Relaxed structures: amorphous SiO2/HfO2 with an oxide layer of 75% Cs and 25% P

Each slab has the added oxide between SiO2 below and HfO2 above. Learned potentials melted, quenched and relaxed it. DFT then relaxed only its middle, for up to 12 steps.

A slab (Cs6Hf24O104P2Si24), relaxed in r2SCAN:
160
Lattice="10.5 0 0 0 10.5 0 0 0 30" pbc="T T F"
O 4.016 4.548 5.084
O 1.372 5.433 5.203
O 9.2 5.596 5.155
O 5.059 8.904 5.164
O 6.581 5.103 5.29
O 3.246 7.139 5.263
O 7.426 7.683 5.329
O 5.934 2.507 5.447
O 7.062 10.428 5.402
O 2.529 9.743 5.542
O 8.515 2.015 5.551
O 0.161 3.307 5.723
Si 2.9 5.617 5.671
Si 7.759 6.128 5.738
Si 5.436 4.038 5.755
Si 3.629 8.592 5.835
Si 6.535 8.962 5.83
O 0.315 0.647 5.853
Si 0.003 4.905 5.877
Si 7.073 1.446 5.981
Si 9.963 1.967 6.253
Si 1.467 10.311 6.626
O 2.956 5.472 7.296
O 7.894 6.068 7.349
O 0.84 8.974 7.345
O 5.168 4.098 7.37
O 10.377 5.223 7.475
O 3.792 8.636 7.471
O 6.391 8.9 7.469
O 7.075 1.338 7.599
O 2.117 0.875 7.7
O 5.305 6.587 7.83
O 9.82 1.981 7.873
Si 4.356 5.309 8.094
O 4.625 1.343 8.179
Si 5.158 8.145 8.212
Si 9.157 5.873 8.328
O 9.65 7.39 8.818
Si 0.014 8.79 8.751
Si 3.184 1.185 8.886
Si 6.119 1.582 8.938
O 9.583 10.114 9.059
Si 9.543 1.255 9.27
O 6.299 3.124 9.488
O 8.587 4.857 9.46
O 2.941 2.578 9.715
O 4.3 5.179 9.682
O 5.156 8.271 9.777
O 8.248 1.994 9.864
O 1.05 8.662 10.003
O 3.006 10.481 9.979
O 6.036 0.529 10.205
O 0.198 1.7 10.333
Si 7.75 3.626 10.281
Si 2.156 9.458 10.88
Si 5.104 5 11.086
Si 2.752 3.111 11.227
O 6.669 4.574 11.309
Si 4.753 8.032 11.302
O 1.271 3.82 11.382
Si 10.461 2.815 11.509
O 3.176 8.363 11.537
O 9.02 3.548 11.56
Cs 8.635 7.891 11.608
Si 6.329 0.152 11.825
O 3.995 4.018 11.819
O 5.037 6.502 11.786
O 5.69 9.049 12.11
O 1.397 10.145 12.143
O 7.882 10.492 12.131
O 2.715 1.881 12.285
O 5.522 1.045 12.883
O 0.193 1.956 12.913
Si 1.556 1.013 13.037
Cs 7.885 2.155 13.908
O 1.959 0.743 14.537
Cs 4.207 2.908 14.579
Cs 4.229 9.399 14.674
O 4.442 5.936 16.38
Cs 0.066 0.997 16.499
Cs 7.255 6.593 16.604
O 7.272 0.801 16.704
O 2.241 8.007 17.568
O 6.074 9.212 17.635
Hf 3.231 6.22 17.717
P 7.254 10.22 17.707
O 8.609 9.459 17.846
O 1.93 4.722 17.992
O 6.996 0.265 19.212
O 0.931 1.979 19.191
O 0.127 7.31 19.21
O 6.877 5.36 19.335
O 4.051 7.562 19.277
Hf 2.173 8.779 19.335
O 3.976 2.526 19.38
O 4.042 5.058 19.408
O 0.475 9.913 19.441
Hf 2.161 3.496 19.52
O 3.792 10.144 19.457
O 7.815 2.988 19.678
O 10.225 4.266 19.682
O 7.36 8.037 19.682
Hf 9.292 8.722 19.707
Hf 5.509 8.939 19.702
Hf 5.641 3.819 19.813
P 9.071 3.559 20.393
Hf 0.363 6.172 20.814
Hf 0.641 0.917 20.86
Hf 3.874 1.077 20.931
O 2.05 7.378 20.888
Hf 7.391 1.084 21.016
Hf 3.834 6.315 20.982
Hf 7.231 6.44 20.955
O 5.738 2.23 21.138
O 9.427 2.282 21.205
O 2.04 4.866 21.236
O 9.172 7.25 21.249
O 2.228 2.174 21.31
O 5.493 7.493 21.285
O 9.034 10.179 21.254
O 8.703 4.686 21.406
O 2.172 10.133 21.426
O 5.714 10.2 21.372
O 5.545 4.9 21.476
O 0.344 0.769 23.081
O 3.845 0.769 23.078
O 7.348 0.768 23.076
O 0.346 6.017 23.065
O 3.846 6.017 23.066
O 7.348 6.018 23.066
O 0.344 3.49 23.267
O 3.846 3.488 23.265
O 7.343 3.489 23.266
O 0.346 8.742 23.271
O 3.846 8.743 23.27
O 7.345 8.742 23.269
Hf 2.096 4.603 23.547
Hf 5.595 4.602 23.549
Hf 9.094 4.604 23.548
Hf 2.096 9.857 23.563
Hf 5.596 9.855 23.56
Hf 9.095 9.856 23.561
Hf 0.344 2.021 24.661
Hf 3.845 2.019 24.66
Hf 7.345 2.017 24.659
Hf 0.345 7.263 24.652
Hf 3.845 7.264 24.652
Hf 7.345 7.265 24.652
O 2.096 0.723 25.037
O 5.599 0.721 25.034
O 9.093 0.722 25.037
O 2.095 5.969 25.022
O 5.596 5.968 25.023
O 9.098 5.97 25.022
O 2.095 3.165 25.077
O 5.593 3.163 25.08
O 9.093 3.165 25.078
O 2.095 8.409 25.081
O 5.594 8.409 25.082
O 9.093 8.409 25.081

A slab (Cs6Hf24O104P2Si24), relaxed in r2SCAN:
160
Lattice="10.5 0 0 0 10.5 0 0 0 31" pbc="T T F"
O 6.726 3.791 5.406
O 4.233 2.712 5.476
O 1.91 1.123 5.865
O 9.252 4.657 5.902
Si 5.255 3.833 6.091
O 4.84 5.424 6.069
O 0.233 6.815 6.219
O 0.331 9.541 6.241
Si 3.357 1.663 6.392
Si 7.985 3.82 6.434
O 4.16 0.255 6.62
O 8.543 8.26 6.694
O 8.288 2.269 6.752
Si 10.364 5.351 6.857
Si 10.164 8.204 6.854
Si 1.011 0.326 6.966
O 1.026 4.237 7
O 6.202 9.382 7.093
O 4.175 7.852 7.226
Si 4.406 6.244 7.435
Si 4.647 9.438 7.473
O 10.489 1.35 7.672
O 2.946 2.609 7.673
O 5.408 3.419 7.687
Si 7.622 9.087 7.747
O 7.623 4.59 7.824
O 3.037 5.492 7.826
Si 8.918 1.454 7.99
Si 2.288 4.052 8.001
O 8.337 10.475 8.084
O 1.908 10.267 8.191
O 9.9 5.67 8.389
O 10.433 8.205 8.468
O 5.475 5.844 8.644
Si 6.268 4.406 8.677
O 4.267 9.809 9.014
O 7.386 8.302 9.132
O 8.599 2.178 9.388
Si 10.288 6.881 9.395
Si 2.799 10.317 9.536
O 2.043 3.846 9.59
O 2.824 1.317 10.124
O 6.563 3.764 10.114
O 1.126 6.548 10.238
O 9.124 7.048 10.536
Si 7.637 2.641 10.593
Si 7.881 8.081 10.637
Si 2.409 2.738 10.723
O 2.219 9.376 10.693
O 6.894 1.286 11.099
O 8.45 9.509 11.197
O 1.053 2.727 11.643
O 6.707 7.582 11.626
O 3.638 3.166 11.706
Si 1.527 6.285 11.786
O 8.444 3.228 11.866
Si 7.601 0.127 11.999
O 2.974 5.601 11.989
O 4.216 8.513 12.063
Si 2.661 9.009 12.238
O 0.425 5.254 12.47
O 1.636 7.704 12.569
Si 5.699 8.374 12.717
O 6.392 9.894 12.751
Si 0.767 3.702 12.908
Si 3.512 4.33 12.883
O 8.681 0.858 12.981
Si 8.622 2.479 13.337
O 2.439 10.07 13.369
O 10.115 3.02 13.825
O 2.15 3.815 13.772
O 4.705 4.503 13.855
Cs 4.728 1.366 14.016
Cs 7.389 5.609 14.029
O 5.713 7.778 14.151
O 7.528 2.746 14.411
Cs 10.356 9.303 14.453
Cs 3.421 7.188 15.512
Cs 1.917 2.205 16.583
Cs 7.728 1.674 16.936
O 1.907 9.674 16.922
O 7.265 9.236 17.023
O 10.332 0.216 17.906
O 5.152 8.028 17.916
O 5.39 0.101 18.038
P 6.136 9.221 17.969
P 0.873 9.552 17.98
O 0.24 8.142 18.066
O 6.59 9.052 19.521
O 1.385 9.82 19.479
O 3.638 2.42 19.571
O 8.905 2.404 19.63
O 3.651 5.798 19.608
O 8.884 5.758 19.609
O 0.893 2.466 19.676
O 6.142 2.47 19.683
O 0.877 5.715 19.702
O 6.133 5.743 19.717
Hf 10.066 7.407 19.921
Hf 10.109 0.72 20.008
Hf 4.822 0.763 19.952
Hf 4.867 7.476 19.961
O 9.275 9.33 19.966
O 3.995 9.369 19.958
Hf 4.833 4.119 20.097
Hf 10.072 4.093 20.127
Hf 2.237 2.38 21.189
Hf 7.487 2.355 21.193
Hf 7.482 5.826 21.201
Hf 2.253 5.852 21.171
Hf 7.673 9.307 21.246
Hf 2.419 9.382 21.24
O 3.375 7.535 21.443
O 6.112 0.559 21.541
O 3.379 0.713 21.468
O 8.616 0.665 21.455
O 3.375 4.105 21.497
O 8.619 4.091 21.528
O 8.639 7.49 21.461
O 0.873 7.677 21.491
O 0.855 0.62 21.642
O 6.109 7.602 21.629
O 0.838 4.092 21.703
O 6.078 4.091 21.698
O 1.99 2.36 23.323
O 7.24 2.362 23.322
O 1.988 5.85 23.324
O 7.239 5.853 23.324
O 1.986 9.351 23.32
O 7.236 9.356 23.319
O 4.713 2.353 23.523
O 9.961 2.354 23.517
O 4.71 5.851 23.524
O 9.96 5.853 23.52
O 4.708 9.349 23.517
O 9.959 9.354 23.511
Hf 0.574 0.604 23.803
Hf 5.822 0.6 23.805
Hf 0.577 4.103 23.807
Hf 5.827 4.103 23.811
Hf 0.573 7.603 23.803
Hf 5.822 7.6 23.807
Hf 3.238 2.35 24.91
Hf 8.488 2.352 24.907
Hf 3.237 5.848 24.912
Hf 8.488 5.853 24.91
Hf 3.235 9.347 24.908
Hf 8.487 9.353 24.903
O 1.94 0.604 25.277
O 4.38 0.595 25.33
O 7.191 0.606 25.276
O 9.633 0.6 25.328
O 1.943 4.103 25.285
O 4.386 4.098 25.336
O 7.194 4.106 25.286
O 9.636 4.101 25.33
O 1.94 7.6 25.279
O 4.381 7.6 25.334
O 7.192 7.607 25.278
O 9.633 7.606 25.329

A slab (Cs6Hf24O104P2Si24), relaxed in r2SCAN:
160
Lattice="10.5 0 0 0 10.5 0 0 0 31" pbc="T T F"
O 2.177 1.953 5.188
O 4.917 3.121 5.45
O 10.025 1.533 5.606
O 7.594 2.522 5.702
O 1.139 9.95 5.708
O 7.888 10.375 5.835
Si 1.027 1.058 5.966
Si 3.613 2.255 5.961
O 4.228 0.771 6.135
O 7.317 7.693 6.232
Si 8.544 1.323 6.251
Si 6.32 3.353 6.287
O 6.665 4.953 6.295
O 0.892 7.412 6.447
O 9.104 5.886 6.568
O 3.289 8.769 6.586
O 0.946 4.78 6.789
Si 1.653 8.799 6.755
Si 7.343 9.203 6.835
Si 7.544 6.204 6.875
Si 0.102 6.146 7.096
Si 4.272 9.977 7.105
O 5.803 9.532 7.227
O 3.107 3.1 7.261
O 1.308 1.248 7.572
O 6.145 2.661 7.766
Si 2.081 4.221 7.796
O 8.712 1.345 7.895
O 8.376 9.32 8.115
O 3.034 5.487 8.152
O 1.35 9.315 8.297
O 3.615 0.023 8.49
O 7.179 6.339 8.454
Si 2.012 0.276 8.683
O 10.498 6.438 8.676
Si 8.544 0.18 9.019
O 1.498 3.769 9.247
Si 5.754 2.86 9.291
O 4.887 4.18 9.38
Si 3.993 5.486 9.436
O 4.874 6.806 9.518
O 9.071 4.778 9.95
Si 6.468 6.712 9.85
O 7.241 0.426 9.95
O 7.179 3.111 9.98
O 9.746 0.134 10.106
O 1.911 0.87 10.149
O 5.038 1.643 10.073
Si 10.052 6.025 10.181
O 6.812 8.13 10.463
Si 1.838 4.343 10.735
Si 7.829 4.285 10.825
O 3.112 5.349 10.774
Si 6.084 0.818 11.037
O 6.813 5.547 10.953
O 9.429 7.261 10.986
O 0.679 5.379 11.176
Si 9.868 0.268 11.736
Si 2.055 1.456 11.683
O 2.138 3.12 11.713
Cs 2.798 8.41 11.782
O 5.661 9.97 11.79
Si 6.345 8.492 12.013
O 0.517 1.279 12.21
O 6.332 1.904 12.245
O 8.283 3.666 12.247
O 8.581 0.915 12.447
O 10.212 9.313 12.368
Si 9.32 7.917 12.509
O 3.117 0.772 12.58
O 5.35 7.531 12.741
O 7.809 8.531 12.76
Si 7.761 2.244 12.974
O 9.749 6.983 13.691
Cs 0.09 4.16 14.296
Cs 4.362 2.329 14.521
O 7.797 2.461 14.514
Cs 6.903 6.018 14.641
Cs 8.89 10.076 15.281
O 6.318 0.382 16.405
O 1.902 2.629 16.738
O 5.83 2.728 17.233
Cs 3.76 9.642 17.312
P 6.7 1.439 17.367
O 8.238 1.766 17.398
O 6.217 8.007 17.427
Hf 1.952 2.98 18.508
O 3.662 4.321 18.494
O 0.034 4.076 18.783
O 6.974 6.01 18.772
P 6.527 7.48 18.773
O 6.357 1.059 18.877
Hf 9.147 2.548 19.021
O 0.463 1.567 19.178
Hf 5.175 3.037 19.174
O 3.532 1.757 19.287
O 7.28 3.387 19.354
O 7.548 8.319 19.614
O 5.182 7.434 19.696
O 2.229 7.26 19.769
Hf 3.571 5.761 19.968
O 8.801 0.95 20.352
O 9.029 6.182 20.41
O 1.952 10.072 20.446
O 5.299 4.685 20.498
Hf 7.347 4.98 20.529
O 2.092 4.551 20.597
O 5.221 10.08 20.564
Hf 0.141 4.938 20.668
Hf 6.891 0.645 20.951
Hf 0.309 0.659 20.977
O 9.14 3.556 20.988
Hf 3.551 0.693 21.09
O 5.42 2.131 21.17
Hf 8.694 7.988 21.409
O 10.347 9.158 21.418
O 1.854 1.95 21.488
Hf 1.88 8.208 21.462
Hf 5.318 8.319 21.627
O 3.74 6.696 21.837
O 6.985 6.693 21.845
O 0.437 6.622 21.869
O 7.224 9.363 21.948
O 3.565 9.256 22.124
O 7.185 4.162 22.609
O 0.239 4.126 22.723
O 3.716 4.078 22.819
O 10.35 1.499 22.902
O 7.273 1.613 22.899
O 3.787 1.561 22.991
Hf 5.429 3.098 23.135
Hf 2.019 3.125 23.157
Hf 8.937 3.116 23.182
O 1.918 7.572 23.581
O 5.42 7.571 23.576
O 8.933 7.568 23.58
Hf 0.19 6.034 23.78
Hf 3.69 6.038 23.778
Hf 7.195 6.035 23.778
O 5.429 10.144 24.246
O 1.939 5.049 24.277
O 8.939 5.045 24.285
O 5.44 5.051 24.275
O 1.923 10.142 24.258
O 8.923 10.138 24.261
Hf 0.169 0.741 24.805
Hf 3.67 0.743 24.795
Hf 7.171 0.743 24.806
O 1.929 2.079 24.96
O 5.427 2.079 24.962
O 8.93 2.075 24.978
Hf 1.926 8.474 25.387
Hf 5.427 8.479 25.381
Hf 8.929 8.471 25.388
O 0.18 7.22 25.525
O 3.679 7.224 25.519
O 7.18 7.226 25.516
O 0.175 9.661 26.107
O 3.682 9.665 26.098
O 7.169 9.664 26.107

A slab (Cs6Hf24O104P2Si24), relaxed in r2SCAN:
160
Lattice="10.5 0 0 0 10.5 0 0 0 30" pbc="T T F"
O 7.251 0.693 5.042
O 4.544 0.043 5.125
O 0.292 7.362 5.072
O 1.915 9.595 5.197
O 9.718 9.804 5.157
O 3.735 7.748 5.266
O 5.562 2.706 5.515
O 0.119 4.393 5.49
Si 0.486 8.895 5.642
Si 3.477 9.357 5.647
Si 5.759 1.071 5.678
Si 8.717 0.44 5.773
O 9.642 1.796 5.772
O 4.323 5.068 5.772
Si 0.344 5.976 5.969
Si 3.5 6.407 6.229
Si 5.507 4.121 6.387
O 1.92 6.02 6.446
Si 10.071 3.192 6.484
O 6.832 5.11 6.519
O 9.479 6.137 6.898
O 8.721 3.647 7.249
O 8.28 10.356 7.245
O 5.866 0.78 7.275
O 0.529 8.757 7.276
O 3.595 9.379 7.276
Si 8.234 5.179 7.386
O 0.654 3.058 7.7
O 4.152 6.838 7.655
O 6.113 8.684 7.661
O 5.189 3.599 7.895
Si 6.819 10.139 7.928
Si 4.563 8.34 8.08
O 0.574 0.648 8.272
Si 0.458 9.596 8.648
O 7.87 5.829 8.823
Si 0.486 2.077 9.013
Si 5.666 3.612 9.419
O 9.602 9.25 9.451
O 6.878 10.328 9.54
O 7.22 3.196 9.627
O 4.346 8.438 9.652
O 1.645 9.253 9.708
O 9.545 2.001 9.793
O 5.339 5.149 9.896
O 1.663 2.394 10.067
Si 8.48 5.78 10.323
O 4.81 2.656 10.4
O 9.352 4.443 10.443
Si 8.563 3.027 10.575
O 9.624 6.885 10.588
Cs 1.872 5.46 10.755
Si 9.466 8.47 10.858
Si 6.947 9.922 11.117
Si 4.413 8.419 11.255
O 7.945 8.651 11.329
Si 1.635 9.486 11.33
Si 5.687 5.626 11.404
O 7.295 5.858 11.43
Si 1.657 2.129 11.742
O 5.472 9.546 11.681
O 1.776 0.48 11.838
O 4.894 6.974 11.779
O 0.205 8.865 11.84
O 2.919 8.629 11.86
O 7.615 0.529 12.037
Si 4.661 2.91 12.016
O 8.052 2.942 12.099
O 3.107 2.689 12.312
O 0.47 2.878 12.413
O 5.092 4.468 12.357
O 5.667 2.005 12.852
Si 7.273 1.803 13.003
O 7.784 1.77 14.484
Cs 10.051 4.537 14.965
O 5.723 0.517 15.357
Cs 2.942 9.43 15.515
P 6.779 1.445 15.884
O 6.4 2.869 16.295
O 7.725 0.854 16.935
Cs 7.682 7.802 16.921
O 10.462 8.662 16.872
Cs 3.423 4.816 17.346
O 9.122 3.901 17.386
O 0.587 5.765 17.514
Cs 0.323 1.003 17.658
O 2.702 7.632 17.77
O 3.457 10.302 18.041
Hf 0.724 7.615 18.235
Hf 7.499 3.263 18.32
O 6.367 5.078 18.351
O 6.053 1.901 18.866
Hf 10.087 4.786 18.995
O 5.054 7.132 18.967
Hf 3.576 8.683 19.199
Hf 7.409 0.236 19.314
Hf 4.138 1.279 19.278
O 8.686 1.738 19.31
O 0.973 3.498 19.418
P 6.011 6.055 19.524
O 8.557 9.131 19.518
O 3.713 3.14 19.602
O 5.46 9.829 19.615
O 1.579 8.854 19.747
O 9.993 6.71 19.781
O 8.417 4.067 19.942
O 7.277 6.699 20.047
O 2.378 0.937 20.356
O 5.267 5.277 20.598
Hf 1.532 2.675 21.132
Hf 8.676 7.885 21.053
O 7.324 0.65 21.216
O 4.809 1.373 21.176
O 0.107 1.053 21.333
Hf 4.967 3.401 21.33
Hf 8.697 2.384 21.379
Hf 1.392 9.972 21.407
O 3.529 9.225 21.54
Hf 5.471 10.054 21.643
O 6.919 3.29 21.941
O 10.325 3.507 21.912
O 6.934 8.692 21.923
O 10.3 8.799 21.898
O 3.148 3.571 22.032
O 1.63 2.131 23.58
O 5.126 2.127 23.582
O 8.625 2.13 23.579
O 1.628 7.38 23.583
O 5.128 7.378 23.581
O 8.625 7.381 23.584
O 1.628 4.657 23.776
O 5.127 4.654 23.776
O 8.627 4.657 23.775
O 1.627 9.906 23.774
O 5.127 9.903 23.776
O 8.626 9.905 23.775
Hf 3.377 3.54 24.067
Hf 6.877 3.54 24.066
Hf 10.377 3.543 24.063
Hf 3.376 8.789 24.064
Hf 6.876 8.789 24.067
Hf 10.376 8.791 24.067
Hf 1.628 0.876 25.163
Hf 5.127 0.873 25.165
Hf 8.627 0.876 25.163
Hf 1.629 6.126 25.167
Hf 5.128 6.125 25.165
Hf 8.627 6.125 25.166
O 3.376 2.166 25.539
O 6.878 2.167 25.538
O 10.376 2.169 25.532
O 3.378 7.417 25.538
O 6.875 7.416 25.539
O 10.377 7.419 25.54
O 3.377 4.976 25.593
O 6.878 4.976 25.592
O 10.377 4.978 25.591
O 3.376 10.225 25.589
O 6.877 10.226 25.592
O 10.377 10.228 25.591

A slab (Cs6Hf24O104P2Si24), relaxed in r2SCAN:
160
Lattice="10.5 0 0 0 10.5 0 0 0 31" pbc="T T F"
O 6.674 5.241 5.486
O 9.338 4.465 5.626
O 5.724 2.921 5.73
O 8.583 6.984 5.715
O 5.652 0.36 5.859
O 3.814 4.537 5.941
O 0.932 2.723 6.002
O 0.122 8.522 5.957
O 7.84 9.416 5.954
Si 8.158 5.497 6.115
O 5.369 8.294 6.106
O 1.144 0.239 6.2
Si 5.435 4.437 6.184
O 3.397 1.702 6.293
O 3.029 6.829 6.322
Si 9.041 8.372 6.371
Si 5.002 1.686 6.476
Si 6.322 9.556 6.52
Si 0.051 3.935 6.58
Si 1.845 1.586 6.703
O 1.177 5.092 6.802
O 2.973 9.179 6.847
Si 1.333 9.261 6.804
Si 2.759 5.348 6.903
Si 4.019 7.942 6.938
O 5.596 4.886 7.747
O 8.157 5.403 7.743
O 5.412 1.902 8.021
O 9.838 3.473 7.975
O 8.956 8.503 7.993
O 6.14 9.698 8.137
O 1.737 1.59 8.322
O 4.577 7.365 8.374
O 0.969 8.95 8.361
O 3.217 5.222 8.486
Si 8.679 4.283 8.793
Si 4.744 5.787 8.8
Si 9.995 9.21 9.006
O 9.903 0.354 9.055
O 7.448 3.324 9.251
Si 6.22 2.29 9.375
Si 0.754 1.153 9.527
Si 6.084 9.976 9.722
O 6.835 0.9 9.971
O 9.369 4.999 10.092
O 5.039 2.868 10.297
O 5.141 5.701 10.319
O 0.491 2.471 10.401
O 9.774 8.545 10.426
O 4.609 10.174 10.444
O 1.478 0.08 10.538
Cs 1.946 6.921 10.46
O 6.775 8.74 10.498
O 2.798 3.117 11.669
Si 1.204 2.859 11.818
Si 4.419 2.951 11.781
Si 9.513 5.042 11.761
Si 5 5.848 11.989
Si 9.684 8.246 12.014
O 9.979 6.652 12.138
Si 6.698 8.362 12.093
Si 4.476 10.421 12.068
O 0.432 4.218 12.23
Si 1.439 10.45 12.159
O 6.296 6.827 12.334
O 4.738 1.49 12.481
O 5.087 4.246 12.499
O 8.296 4.499 12.54
O 3.666 6.496 12.451
O 8.233 8.633 12.626
O 0.385 9.248 12.618
O 2.962 10.038 12.572
O 1.017 1.448 12.711
O 5.634 9.463 12.737
Cs 8.89 2.77 14.743
Cs 1.68 6.308 14.662
O 2.167 3.715 15.418
Cs 5.293 3.8 15.742
Cs 6.091 9.848 15.905
O 5.492 6.977 15.962
Cs 0.633 9.824 16.072
O 0.443 2.188 16.415
P 1.785 2.842 16.575
O 2.912 1.777 16.807
O 3.446 8.265 16.807
O 8.548 8.784 16.786
O 3.545 5.691 16.883
P 4.347 7.019 16.902
O 1.829 3.636 17.984
O 4.702 7.077 18.479
O 7.199 0.103 18.554
O 7.165 3.409 18.562
O 7.281 6.771 18.624
Hf 8.486 8.604 18.635
O 1.976 10.3 18.624
O 9.716 0.011 18.709
O 4.335 3.357 18.704
O 9.63 3.417 18.727
O 9.786 6.789 18.676
O 4.498 10.38 18.663
O 2.116 6.922 18.801
Hf 3.255 1.499 18.851
Hf 3.131 5.109 18.889
Hf 3.153 8.694 19.037
Hf 8.404 1.662 19.082
Hf 8.416 5.147 19.103
O 1.716 1.77 20.148
Hf 0.492 3.382 20.184
Hf 5.795 3.397 20.15
Hf 0.591 6.931 20.19
Hf 5.954 6.938 20.184
Hf 0.56 10.37 20.17
Hf 5.902 10.412 20.154
O 1.692 4.986 20.291
O 6.985 8.683 20.268
O 6.997 1.701 20.517
O 6.98 5.114 20.519
O 4.44 5.244 20.502
O 1.741 8.68 20.508
O 4.465 1.623 20.598
O 4.468 8.596 20.614
O 9.756 8.643 20.571
O 9.704 1.66 20.678
O 9.691 5.16 20.687
O 0.346 3.412 22.297
O 5.595 3.398 22.29
O 0.354 6.917 22.307
O 5.602 6.893 22.298
O 0.352 10.403 22.3
O 5.601 10.395 22.295
O 3.066 3.401 22.483
O 8.318 3.407 22.49
O 3.072 6.904 22.495
O 8.324 6.906 22.502
O 3.071 10.401 22.492
O 8.322 10.402 22.495
Hf 4.182 1.652 22.772
Hf 9.431 1.656 22.776
Hf 4.186 5.15 22.773
Hf 9.436 5.156 22.786
Hf 4.187 8.652 22.779
Hf 9.44 8.656 22.791
Hf 1.598 3.405 23.88
Hf 6.844 3.4 23.878
Hf 1.604 6.906 23.89
Hf 6.849 6.899 23.886
Hf 1.598 10.405 23.884
Hf 6.848 10.399 23.883
O 5.547 1.651 24.249
O 0.298 1.663 24.25
O 2.741 1.655 24.302
O 7.989 1.652 24.302
O 5.551 5.144 24.252
O 7.994 5.149 24.311
O 0.305 5.16 24.26
O 2.748 5.151 24.301
O 5.552 8.648 24.256
O 0.303 8.664 24.271
O 2.747 8.656 24.307
O 7.993 8.653 24.313

A slab (Cs6Hf24O104P2Si24), relaxed in r2SCAN:
160
Lattice="10.5 0 0 0 10.5 0 0 0 30" pbc="T T F"
O 9.456 5.36 5.01
O 6.75 5.894 5.031
O 4.896 7.964 5.005
O 4.37 0.25 5.306
O 0.571 7.324 5.306
O 1.628 4.806 5.392
O 2.514 9.02 5.407
O 4.18 5.397 5.464
Si 5.356 6.507 5.625
Si 0.357 5.767 5.745
Si 4.083 9.208 5.73
O 6.089 2.103 5.772
O 3.513 2.834 5.751
Si 8.049 5.33 5.836
O 0.042 10.028 5.76
Si 1.043 8.726 5.966
Si 4.574 1.642 6.124
Si 3.06 4.377 6.064
O 7.927 3.803 6.345
O 8.487 1.21 6.542
Si 7.349 2.369 6.753
Si 9.803 0.37 6.964
O 8.207 6.273 7.157
O 5.62 6.753 7.207
O 4.476 9.098 7.311
O 0.142 5.611 7.366
O 1.114 8.47 7.559
O 4.504 1.344 7.729
O 0.369 1.413 7.668
O 2.906 4.525 7.688
Si 4.758 7.742 8.145
O 9.441 9.755 8.092
O 6.78 2.412 8.289
Si 9.351 6.058 8.271
O 3.315 7.041 8.311
Si 0.017 8.71 8.716
Si 2.882 5.607 8.907
Si 5.469 1.727 8.974
O 9.624 7.414 9.084
Si 0.628 1.573 9.267
O 9.033 4.905 9.348
O 5.506 8.02 9.544
O 2.007 0.826 9.745
O 0.547 3.142 9.658
O 1.549 5.855 9.789
O 6.099 0.515 9.869
O 4.586 2.572 10.038
O 4.057 5.234 9.966
O 0.85 9.097 10.022
O 9.892 0.892 10.108
Si 9.872 4.01 10.404
O 3.461 9.128 10.7
Si 2.049 9.943 10.661
Si 4.874 8.37 10.997
O 8.773 3.02 11.093
Si 1.201 6.033 11.423
Si 6.357 0.394 11.469
Si 9.255 1.514 11.461
O 0.027 4.876 11.586
Si 4.073 5.465 11.568
Si 4.354 2.615 11.653
O 4.755 6.955 11.827
O 5.895 9.355 11.821
O 7.927 0.648 11.887
O 0.742 7.381 12.027
O 2.806 2.325 12.089
O 5.385 1.469 12.239
O 4.787 4.119 12.167
O 2.582 5.496 12.169
O 1.836 10.397 12.206
O 0.018 1.703 12.492
Cs 8.36 6.94 12.653
Si 1.621 1.409 12.801
Cs 2.334 8.053 14.332
O 1.829 1.496 14.38
O 10.008 7.001 15.234
O 6.856 5.488 15.263
O 5.206 7.428 15.712
O 7.666 7.875 15.667
P 6.488 6.732 16.019
O 9.532 9.44 15.971
P 9.206 7.942 16.067
Hf 1.727 1.249 16.369
O 1.749 9.879 16.75
Cs 9.479 4.399 16.902
Cs 5.75 3.385 17.235
O 0.019 1.394 17.314
O 3.087 2.013 17.502
O 6.717 6.551 17.533
Cs 6.392 10.022 17.489
O 9.406 7.681 17.595
Hf 10.495 9.801 17.857
Cs 3.035 7.024 18.25
O 0.741 8.435 19.141
O 9.027 10.475 19.139
O 8.402 2.808 19.281
O 5.08 5.196 19.279
O 1.204 0.344 19.419
O 4.453 0.381 19.353
O 1.169 2.963 19.384
Hf 2.868 1.546 19.521
Hf 6.468 6.645 19.596
O 8.359 5.572 19.684
Hf 9.763 7.149 19.729
Hf 10.035 1.835 19.756
O 5.305 8.209 19.766
O 7.917 8.117 19.931
O 0.574 5.737 20.136
O 3.278 3.09 20.699
Hf 8.056 3.988 20.916
Hf 4.599 9.668 20.919
Hf 1.435 4.224 21.002
O 2.931 8.463 20.979
Hf 1.299 9.441 21.007
Hf 8.352 9.735 20.999
O 6.317 3.106 21.099
Hf 4.777 4.377 21.055
O 9.987 3.316 21.302
O 2.858 0.485 21.447
O 10.011 8.301 21.371
O 6.532 10.465 21.392
O 9.945 0.544 21.459
O 2.999 5.484 21.527
O 6.451 5.767 21.481
O 1.229 4.516 23.119
O 4.736 4.517 23.121
O 8.23 4.513 23.122
O 1.229 9.766 23.118
O 4.739 9.766 23.12
O 8.23 9.764 23.123
O 1.229 1.789 23.311
O 4.732 1.791 23.313
O 8.229 1.789 23.319
O 1.231 7.041 23.311
O 4.734 7.041 23.314
O 8.232 7.04 23.316
Hf 2.981 0.677 23.602
Hf 6.48 0.673 23.608
Hf 9.979 0.674 23.605
Hf 2.982 5.927 23.602
Hf 6.482 5.924 23.606
Hf 9.98 5.925 23.604
Hf 1.23 3.261 24.7
Hf 4.731 3.26 24.703
Hf 8.23 3.26 24.706
Hf 1.233 8.511 24.701
Hf 4.735 8.511 24.703
Hf 8.233 8.509 24.705
O 2.979 2.113 25.126
O 6.478 2.11 25.133
O 9.981 2.112 25.13
O 2.98 4.553 25.072
O 6.48 4.551 25.079
O 9.979 4.553 25.077
O 2.982 7.363 25.128
O 6.483 7.359 25.132
O 9.984 7.362 25.128
O 2.982 9.803 25.071
O 6.481 9.8 25.081
O 9.981 9.802 25.078
